Relaxed surfaces of CaNbB4 (P6/mmm)

Miller indices refer to the conventional cell with roughly a = 3.1 Å, c = 7.4 Å. A slab's termination, or an adsorbate's site, needn't be the most stable one. Unless it was free, the lattice is the bulk crystal's, which may come from another functional.

A (0001) slab (16 B, 4 Ca and 4 Nb atoms), relaxed in PBEsol:
24
Lattice="3.0962 0 0 0 5.3627 0 0 0 29.8419" pbc="T T F"
Ca 0 0 7.641
B 1.548 0.906 9.57
B 0 1.797 9.582
B 0 3.566 9.582
B 1.548 4.456 9.57
Nb 0 0 11.21
Nb 1.548 2.681 11.219
B 1.548 0.896 12.873
B 0 1.789 12.877
B 0 3.574 12.877
B 1.548 4.467 12.873
Ca 0 0 14.915
Ca 1.548 2.681 14.927
B 1.548 0.893 16.965
B 0 1.785 16.969
B 0 3.577 16.969
B 1.548 4.47 16.965
Nb 0 0 18.623
Nb 1.548 2.681 18.632
B 1.548 0.885 20.26
B 0 1.775 20.272
B 0 3.588 20.272
B 1.548 4.478 20.26
Ca 1.548 2.681 22.201

A (0001) slab (8 B, 2 Ca and 2 Nb atoms), relaxed in PBEsol with the first 4 atoms held:
12
Lattice="3.0962 0 0 -1.5481 2.6814 0 0 0 27.794" pbc="T T F"
Ca 0 0 12.873
B 1.548 0.894 14.921
B 0 1.788 14.921
Nb 0 0 16.579
B 1.548 0.894 7.574
B 0 1.788 7.574
Nb 0 0 9.161
B 1.548 0.894 10.816
B 0 1.788 10.816
B 1.548 0.894 18.246
B 0 1.788 18.246
Ca 0 0 20.194
